Relaxed structures: KCuVN2

In KCuVN2, every V atom was replaced by Mn or Nb. Each began in the structure of KCuVN2, and the atoms and the lattice relaxed within its symmetry.

KCuNbN2 (P-4m2), held on the lattice of KCuVN2, relaxed in PBEsol (VASP):
{"group": "P-4m2", "cell": {"a": 3.491, "c": 6.144}, "sites": [["Cu", "1d", 0, 0, 0.5], ["K", "1a", 0, 0, 0], ["N", "2g", 0, 0.5, 0.6673], ["Nb", "1c", 0.5, 0.5, 0.5]]}
